Relaxed structures from a DFT study of Mo((CH3)3CN)2(CH3NCH2)(N(CH3)2) adsorbed on Mo(111)

They can include metastable forms and reference structures, such as a clean host or a free molecule. Learned potentials proposed many of the starting structures, and made any amorphous part.

A slab (C12H29Mo109N4), relaxed in rev-vdW-DF2 with the first 54 atoms held:
154
Lattice="13.3588 0 0 -6.6794 11.5691 0 0 0 27.5" pbc="T T F"
Mo 0 2.571 6
Mo 4.453 2.571 6
Mo 8.906 2.571 6
Mo -2.226 6.427 6
Mo 2.227 6.427 6
Mo 6.679 6.427 6
Mo -4.453 10.284 6
Mo 0 10.284 6
Mo 4.453 10.284 6
Mo 2.227 1.286 6.909
Mo 6.679 1.286 6.909
Mo 11.132 1.286 6.909
Mo 0 5.142 6.909
Mo 4.453 5.142 6.909
Mo 8.906 5.142 6.909
Mo -2.226 8.998 6.909
Mo 2.226 8.998 6.909
Mo 6.679 8.998 6.909
Mo 0 0 7.818
Mo 4.453 0 7.818
Mo 8.906 0 7.818
Mo -2.227 3.856 7.818
Mo 2.226 3.856 7.818
Mo 6.679 3.856 7.818
Mo -4.453 7.713 7.818
Mo 0 7.713 7.818
Mo 4.453 7.713 7.818
Mo 0 2.571 8.727
Mo 4.453 2.571 8.727
Mo 8.906 2.571 8.727
Mo -2.226 6.427 8.727
Mo 2.227 6.427 8.727
Mo 6.679 6.427 8.727
Mo -4.453 10.284 8.727
Mo 0 10.284 8.727
Mo 4.453 10.284 8.727
Mo 2.227 1.286 9.636
Mo 6.679 1.286 9.636
Mo 11.132 1.286 9.636
Mo 0 5.142 9.636
Mo 4.453 5.142 9.636
Mo 8.906 5.142 9.636
Mo -2.226 8.998 9.636
Mo 2.226 8.998 9.636
Mo 6.679 8.998 9.636
Mo 0 0 10.545
Mo 4.453 0 10.545
Mo 8.906 0 10.545
Mo -2.227 3.856 10.545
Mo 2.226 3.856 10.545
Mo 6.679 3.856 10.545
Mo -4.453 7.713 10.545
Mo 0 7.713 10.545
Mo 4.453 7.713 10.545
Mo 0.005 2.554 11.476
Mo 4.447 2.574 11.468
Mo 8.909 2.572 11.466
Mo -2.234 6.435 11.466
Mo 2.225 6.422 11.455
Mo 6.679 6.435 11.463
Mo -4.46 10.288 11.455
Mo -0.003 10.28 11.462
Mo 4.465 10.284 11.467
Mo 2.231 1.275 12.382
Mo 6.685 1.291 12.372
Mo 11.144 1.272 12.408
Mo -0.001 5.132 12.381
Mo 4.448 5.137 12.379
Mo 8.901 5.151 12.388
Mo -2.244 9.018 12.354
Mo 2.225 8.991 12.385
Mo 6.691 9.003 12.358
Mo 4.437 0.013 13.27
Mo 2.223 3.822 13.295
Mo 6.681 3.865 13.29
Mo 11.133 3.853 13.291
Mo -0.027 7.717 13.285
Mo 4.47 7.72 13.288
Mo -4.455 7.757 13.313
Mo 2.234 11.558 13.29
Mo -6.635 11.546 13.361
Mo -2.269 6.435 14.221
Mo 2.224 6.417 14.219
Mo 6.679 6.439 14.239
Mo -0.026 10.29 14.234
Mo 4.459 10.268 14.236
Mo 0.004 2.54 14.257
Mo 4.436 2.534 14.254
Mo 8.923 2.568 14.257
Mo -4.418 10.311 14.264
Mo 11.158 1.249 15.025
Mo 6.702 1.294 14.991
Mo 4.449 5.128 15.009
Mo -0.016 5.153 15
Mo 8.891 5.186 15.026
Mo 2.197 8.979 15.004
Mo -2.18 9.029 15.078
Mo 6.667 8.966 15.117
Mo 2.213 1.298 15.22
Mo 6.689 3.877 15.727
Mo 11.109 3.858 15.716
Mo 2.228 11.556 15.725
Mo 2.213 3.998 15.791
Mo 4.337 7.64 15.764
Mo -0.038 7.661 15.764
Mo 4.646 0.05 15.902
Mo 8.881 7.731 15.881
Mo 6.727 11.453 15.968
Mo -4.291 10.422 17.012
H 4.354 1.748 17.108
N 7.073 9.538 17.09
N 1.526 0.789 17.177
C -1.832 8.357 17.197
H 0.865 3.517 17.395
H -1.477 7.292 17.383
H 4.338 9.19 17.445
N -3.267 8.404 17.546
H -0.876 1.97 17.593
H 5.642 7.059 17.566
H -1.217 9 17.848
H 2.622 3.168 17.936
N -2.53 11.331 17.994
C 4.46 1.195 18.093
H 7.311 7.025 18.055
C 1.542 3.074 18.177
C 6.344 7.48 18.319
C 6.372 9.018 18.31
C 4.913 9.492 18.349
C 1.133 1.607 18.384
H 4.829 10.589 18.358
H 5.492 1.344 18.451
C -0.398 1.611 18.523
H -3.197 6.532 18.552
H 12.577 0.606 18.747
H 3.774 1.736 18.756
C -3.483 7.58 18.762
H 1.363 3.679 19.08
H 8.834 7.594 19.091
H 4.394 9.086 19.232
C -1.967 10.717 19.207
H -0.862 10.743 19.192
H -0.71 2.275 19.347
H 6.021 7.093 19.299
H -2.303 9.689 19.334
H 2.218 0.115 19.595
H -2.855 7.928 19.604
H -5.22 9.408 19.566
C 7.047 9.535 19.593
C 1.728 1.087 19.725
H 6.838 10.601 19.731
H -2.299 11.287 20.095
H 2.462 1.785 20.151
H 0.938 0.966 20.48
H 6.665 9.002 20.478

A slab (C12H29Mo109N4), relaxed in rev-vdW-DF2 with the first 54 atoms held:
154
Lattice="13.3588 0 0 -6.6794 11.5691 0 0 0 27.5" pbc="T T F"
Mo 0 2.571 6
Mo 4.453 2.571 6
Mo 8.906 2.571 6
Mo -2.226 6.427 6
Mo 2.227 6.427 6
Mo 6.679 6.427 6
Mo -4.453 10.284 6
Mo 0 10.284 6
Mo 4.453 10.284 6
Mo 2.227 1.286 6.909
Mo 6.679 1.286 6.909
Mo 11.132 1.286 6.909
Mo 0 5.142 6.909
Mo 4.453 5.142 6.909
Mo 8.906 5.142 6.909
Mo -2.226 8.998 6.909
Mo 2.226 8.998 6.909
Mo 6.679 8.998 6.909
Mo 0 0 7.818
Mo 4.453 0 7.818
Mo 8.906 0 7.818
Mo -2.227 3.856 7.818
Mo 2.226 3.856 7.818
Mo 6.679 3.856 7.818
Mo -4.453 7.713 7.818
Mo 0 7.713 7.818
Mo 4.453 7.713 7.818
Mo 0 2.571 8.727
Mo 4.453 2.571 8.727
Mo 8.906 2.571 8.727
Mo -2.226 6.427 8.727
Mo 2.227 6.427 8.727
Mo 6.679 6.427 8.727
Mo -4.453 10.284 8.727
Mo 0 10.284 8.727
Mo 4.453 10.284 8.727
Mo 2.227 1.286 9.636
Mo 6.679 1.286 9.636
Mo 11.132 1.286 9.636
Mo 0 5.142 9.636
Mo 4.453 5.142 9.636
Mo 8.906 5.142 9.636
Mo -2.226 8.998 9.636
Mo 2.226 8.998 9.636
Mo 6.679 8.998 9.636
Mo 0 0 10.545
Mo 4.453 0 10.545
Mo 8.906 0 10.545
Mo -2.227 3.856 10.545
Mo 2.226 3.856 10.545
Mo 6.679 3.856 10.545
Mo -4.453 7.713 10.545
Mo 0 7.713 10.545
Mo 4.453 7.713 10.545
Mo 0.007 2.572 11.457
Mo 4.453 2.566 11.452
Mo 8.9 2.571 11.463
Mo -2.221 6.438 11.453
Mo 2.218 6.431 11.461
Mo 6.685 6.428 11.466
Mo -4.449 10.287 11.465
Mo -0.004 10.274 11.472
Mo 4.449 10.286 11.469
Mo -0.019 5.157 12.348
Mo 2.229 1.285 12.389
Mo 6.677 1.278 12.387
Mo 11.128 1.288 12.39
Mo 4.454 5.14 12.381
Mo 8.916 5.151 12.406
Mo -2.232 8.986 12.384
Mo 2.214 8.997 12.395
Mo 6.681 9.004 12.394
Mo -2.213 3.87 13.247
Mo 0.007 0.006 13.299
Mo 8.904 0.003 13.291
Mo 2.209 3.864 13.278
Mo 6.684 3.856 13.279
Mo -4.422 7.733 13.271
Mo -0.036 7.695 13.325
Mo 4.457 7.712 13.288
Mo -2.24 11.53 13.289
Mo -0.03 2.586 14.236
Mo 4.452 2.555 14.228
Mo 2.229 6.435 14.207
Mo 8.945 2.579 14.259
Mo -2.211 6.438 14.298
Mo 6.699 6.451 14.257
Mo -4.426 10.246 14.287
Mo -0.02 10.254 14.252
Mo 4.443 10.283 14.271
Mo 2.225 1.308 15.013
Mo 6.673 1.28 15.003
Mo 11.137 1.319 15.026
Mo 4.45 5.13 15.002
Mo 8.901 5.124 15.019
Mo 2.202 8.978 15.01
Mo 6.677 9.004 15.019
Mo 0.012 5.09 15.064
Mo -2.199 8.993 15.238
Mo 0.004 0.003 15.731
Mo 8.902 0.016 15.725
Mo 6.648 3.825 15.721
Mo 4.449 7.707 15.726
Mo 4.409 0.139 15.789
Mo 2.264 3.881 15.76
Mo 8.814 7.669 15.837
Mo 11.062 3.854 15.932
Mo 0.033 7.699 15.951
Mo -2.105 6.448 17.087
C 0.708 4.995 17.168
N -1.497 8.511 17.215
H 1.825 5.096 17.417
H 0.604 10.25 17.523
N 0.088 6.243 17.598
H -1.202 11.437 17.567
H 8.476 5.02 17.736
H 0.336 4.139 17.756
N -2.319 4.56 17.777
N 9.218 7.001 17.841
H -2.922 10.704 17.761
H 7.222 6.271 18.023
H 9.707 2.226 18.192
C -1.895 10.796 18.183
C 8.258 5.963 18.259
H -3.907 9.074 18.27
H -1.092 2.23 18.387
C -1.216 9.426 18.383
H 7.794 8.45 18.49
C 0.289 9.77 18.466
C -4.491 8.214 18.61
H 0.931 8.897 18.626
H 8.734 3.482 18.991
C 0.551 6.508 18.972
H 1.631 6.755 18.962
C 9.669 2.913 19.053
C 10.92 3.82 19.061
H -1.986 11.353 19.129
C -1.228 2.881 19.265
H 0.463 10.479 19.293
H -0.301 3.445 19.434
H 8.313 5.787 19.35
H 0.007 7.319 19.453
H 0.429 5.6 19.587
H -1.969 7.782 19.66
H -4.303 8.057 19.688
C -1.69 8.842 19.748
H 9.64 2.313 19.977
H 11.96 2.245 20.149
H -2.565 9.38 20.134
H 10.025 5.49 20.172
C -2.493 4.79 20.252
H -1.566 5.376 20.317
H -0.899 8.929 20.508
H 10.754 4.227 21.192

A slab (C12H29Mo109N4), relaxed in rev-vdW-DF2 with the first 54 atoms held:
154
Lattice="13.3588 0 0 -6.6794 11.5691 0 0 0 27.5" pbc="T T F"
Mo 0 2.571 6
Mo 4.453 2.571 6
Mo 8.906 2.571 6
Mo -2.226 6.427 6
Mo 2.227 6.427 6
Mo 6.679 6.427 6
Mo -4.453 10.284 6
Mo 0 10.284 6
Mo 4.453 10.284 6
Mo 2.227 1.286 6.909
Mo 6.679 1.286 6.909
Mo 11.132 1.286 6.909
Mo 0 5.142 6.909
Mo 4.453 5.142 6.909
Mo 8.906 5.142 6.909
Mo -2.226 8.998 6.909
Mo 2.226 8.998 6.909
Mo 6.679 8.998 6.909
Mo 0 0 7.818
Mo 4.453 0 7.818
Mo 8.906 0 7.818
Mo -2.227 3.856 7.818
Mo 2.226 3.856 7.818
Mo 6.679 3.856 7.818
Mo -4.453 7.713 7.818
Mo 0 7.713 7.818
Mo 4.453 7.713 7.818
Mo 0 2.571 8.727
Mo 4.453 2.571 8.727
Mo 8.906 2.571 8.727
Mo -2.226 6.427 8.727
Mo 2.227 6.427 8.727
Mo 6.679 6.427 8.727
Mo -4.453 10.284 8.727
Mo 0 10.284 8.727
Mo 4.453 10.284 8.727
Mo 2.227 1.286 9.636
Mo 6.679 1.286 9.636
Mo 11.132 1.286 9.636
Mo 0 5.142 9.636
Mo 4.453 5.142 9.636
Mo 8.906 5.142 9.636
Mo -2.226 8.998 9.636
Mo 2.226 8.998 9.636
Mo 6.679 8.998 9.636
Mo 0 0 10.545
Mo 4.453 0 10.545
Mo 8.906 0 10.545
Mo -2.227 3.856 10.545
Mo 2.226 3.856 10.545
Mo 6.679 3.856 10.545
Mo -4.453 7.713 10.545
Mo 0 7.713 10.545
Mo 4.453 7.713 10.545
Mo -0.001 2.563 11.455
Mo 4.446 2.566 11.464
Mo 8.907 2.563 11.469
Mo -2.221 6.426 11.463
Mo 2.223 6.417 11.464
Mo 6.678 6.43 11.465
Mo -4.459 10.294 11.469
Mo 0.006 10.284 11.454
Mo 4.464 10.296 11.476
Mo 2.218 1.292 12.36
Mo 6.688 1.281 12.378
Mo 11.142 1.293 12.381
Mo -0.007 5.114 12.352
Mo 4.45 5.133 12.386
Mo 8.9 5.142 12.373
Mo -2.218 8.998 12.385
Mo 2.236 8.999 12.38
Mo 6.687 9.013 12.408
Mo 4.436 0.013 13.292
Mo 8.937 0.014 13.295
Mo 2.192 3.833 13.309
Mo 6.675 3.849 13.289
Mo 11.132 3.835 13.27
Mo -4.444 7.724 13.29
Mo 0.01 7.687 13.285
Mo 4.457 7.714 13.29
Mo 0 0.047 13.359
Mo 4.445 2.559 14.241
Mo -2.216 6.397 14.237
Mo 2.244 6.383 14.218
Mo -4.442 10.295 14.234
Mo 0.011 10.281 14.22
Mo -0.036 2.583 14.266
Mo 8.947 2.569 14.256
Mo 6.677 6.438 14.256
Mo 4.482 10.299 14.251
Mo 6.695 1.28 15.012
Mo 4.427 5.108 15.021
Mo 8.894 5.155 14.991
Mo -2.19 8.982 15.006
Mo 2.225 8.976 14.999
Mo 6.698 9.03 15.024
Mo 2.252 1.295 15.128
Mo -0.046 5.165 15.074
Mo 11.13 1.261 15.219
Mo 6.662 3.857 15.725
Mo -4.433 7.717 15.725
Mo 4.46 7.689 15.718
Mo 0.067 7.697 15.766
Mo -2.107 11.508 15.765
Mo 2.113 11.49 15.791
Mo 2.24 3.84 15.875
Mo 11.001 3.992 15.899
Mo 0.075 0.084 15.97
Mo -0.185 2.619 17.006
N 1.558 1.306 17.104
H 9.679 2.895 17.095
N 11.911 0.912 17.174
C 0.366 5.784 17.196
H 1.106 6.63 17.381
H 3.207 10.544 17.392
H -3.447 10.701 17.445
N 1.053 4.523 17.546
H 4.435 1.326 17.581
H 5.424 9.812 17.584
H -0.499 5.99 17.849
H 9.305 0.659 17.959
H 3.608 2.792 18.03
N -1.851 3.693 17.99
C 10.11 3.249 18.084
C 3.256 11.342 18.184
C 2.37 0.974 18.32
C 3.708 1.734 18.318
C 11.408 0.16 18.382
H -4.875 10.416 18.402
C -3.975 11.046 18.362
H 9.468 4.065 18.454
C 5.503 10.407 18.514
H 2.634 5.52 18.56
H 9.983 2.374 18.732
H 6.567 10.586 18.724
C 1.87 4.747 18.765
H 2.378 3.838 19.095
H 2.833 10.871 19.085
C -1.6 4.479 19.208
H -2.174 5.424 19.2
H -3.337 10.813 19.23
H 4.2 1.675 19.302
H -0.541 4.7 19.336
H 5.099 9.801 19.343
C 1.592 1.301 19.607
H 12.187 1.826 19.598
H 1.16 2.313 19.581
H 1.251 5.115 19.605
H 0.771 0.591 19.749
C 11.563 0.933 19.723
H 10.594 1.249 20.135
H -1.928 3.901 20.092
H 12.034 0.297 20.486
H 2.249 1.235 20.488

A slab (C12H29Mo109N4), relaxed in rev-vdW-DF2 with the first 54 atoms held:
154
Lattice="13.3588 0 0 -6.6794 11.5691 0 0 0 27.5" pbc="T T F"
Mo 0 2.571 6
Mo 4.453 2.571 6
Mo 8.906 2.571 6
Mo -2.226 6.427 6
Mo 2.227 6.427 6
Mo 6.679 6.427 6
Mo -4.453 10.284 6
Mo 0 10.284 6
Mo 4.453 10.284 6
Mo 2.227 1.286 6.909
Mo 6.679 1.286 6.909
Mo 11.132 1.286 6.909
Mo 0 5.142 6.909
Mo 4.453 5.142 6.909
Mo 8.906 5.142 6.909
Mo -2.226 8.998 6.909
Mo 2.226 8.998 6.909
Mo 6.679 8.998 6.909
Mo 0 0 7.818
Mo 4.453 0 7.818
Mo 8.906 0 7.818
Mo -2.227 3.856 7.818
Mo 2.226 3.856 7.818
Mo 6.679 3.856 7.818
Mo -4.453 7.713 7.818
Mo 0 7.713 7.818
Mo 4.453 7.713 7.818
Mo 0 2.571 8.727
Mo 4.453 2.571 8.727
Mo 8.906 2.571 8.727
Mo -2.226 6.427 8.727
Mo 2.227 6.427 8.727
Mo 6.679 6.427 8.727
Mo -4.453 10.284 8.727
Mo 0 10.284 8.727
Mo 4.453 10.284 8.727
Mo 2.227 1.286 9.636
Mo 6.679 1.286 9.636
Mo 11.132 1.286 9.636
Mo 0 5.142 9.636
Mo 4.453 5.142 9.636
Mo 8.906 5.142 9.636
Mo -2.226 8.998 9.636
Mo 2.226 8.998 9.636
Mo 6.679 8.998 9.636
Mo 0 0 10.545
Mo 4.453 0 10.545
Mo 8.906 0 10.545
Mo -2.227 3.856 10.545
Mo 2.226 3.856 10.545
Mo 6.679 3.856 10.545
Mo -4.453 7.713 10.545
Mo 0 7.713 10.545
Mo 4.453 7.713 10.545
Mo -0.012 2.571 11.469
Mo 4.456 2.567 11.463
Mo 8.912 2.575 11.455
Mo -2.232 6.411 11.476
Mo 2.223 6.427 11.465
Mo 6.686 6.43 11.468
Mo -4.45 10.279 11.454
Mo 0.007 10.292 11.464
Mo 4.453 10.292 11.464
Mo 2.231 1.278 12.386
Mo 6.7 1.306 12.351
Mo 11.122 1.29 12.36
Mo -0.009 5.129 12.408
Mo 4.449 5.147 12.373
Mo 8.903 5.13 12.381
Mo -2.222 8.99 12.38
Mo 2.233 9.005 12.386
Mo 6.687 8.993 12.378
Mo 4.481 0.005 13.285
Mo 8.909 0.042 13.309
Mo 13.339 0.008 13.291
Mo 2.221 3.844 13.29
Mo 6.697 3.869 13.269
Mo 0.001 7.71 13.29
Mo 4.457 7.721 13.289
Mo 8.909 7.679 13.295
Mo 11.091 3.833 13.359
Mo -0.005 2.556 14.234
Mo 4.484 2.578 14.237
Mo -4.445 10.276 14.22
Mo 0.047 10.291 14.218
Mo 4.459 10.297 14.241
Mo 8.877 2.597 14.267
Mo -2.225 6.395 14.251
Mo 2.215 6.425 14.256
Mo 6.701 6.393 14.256
Mo 2.259 1.263 15.006
Mo -0.019 5.11 15.025
Mo 4.434 5.148 14.99
Mo -2.208 9.011 14.999
Mo 2.242 9.039 15.021
Mo 6.691 8.988 15.012
Mo 6.636 1.315 15.074
Mo 11.137 1.258 15.127
Mo 8.926 5.157 15.217
Mo 2.232 3.838 15.725
Mo 0.024 7.719 15.718
Mo 4.443 7.729 15.725
Mo -4.441 7.852 15.79
Mo -6.567 11.497 15.765
Mo -2.181 11.518 15.766
Mo 6.495 3.904 15.899
Mo 2.246 11.567 15.876
Mo 11.096 3.75 15.97
Mo 8.77 2.71 17.006
N 10.776 1.853 17.101
H 6.786 5.601 17.092
C 6.304 0.651 17.195
N 9.617 4.657 17.172
H 0.14 1.489 17.449
H -3.079 7.383 17.39
H -0.74 11.157 17.382
N 7.74 0.685 17.547
H -1.337 5.825 17.584
H 5.512 10.924 17.577
H 5.694 1.299 17.846
N 7.007 3.618 17.989
H 8.528 7.041 17.951
H 3.834 10.907 18.042
C 6.691 5.05 18.081
C -3.749 6.94 18.179
C 11.469 1.32 18.319
C 4.802 11.351 18.321
C -0.427 1.783 18.36
H -0.335 2.879 18.389
H 5.662 5.197 18.448
C 10.014 5.472 18.381
C -1.813 5.466 18.515
H 0.979 10.388 18.564
H -1.435 4.458 18.735
H 7.382 5.599 18.732
C 1.27 11.436 18.767
H -3.556 7.544 19.08
H 2.311 11.447 19.099
H 0.092 1.357 19.235
H 5.344 3.034 19.196
C 6.45 3.008 19.206
H 6.786 1.981 19.333
H -1.493 6.127 19.339
H 5.11 10.956 19.303
H 7.321 0.221 19.607
H 9.702 1.699 19.576
C 10.794 1.833 19.603
H 8.958 3.968 19.6
H 10.997 2.9 19.742
C 9.42 4.954 19.722
H 6.785 3.581 20.09
H 8.664 5.637 20.134
H 11.18 1.301 20.487
H 10.207 4.865 20.485
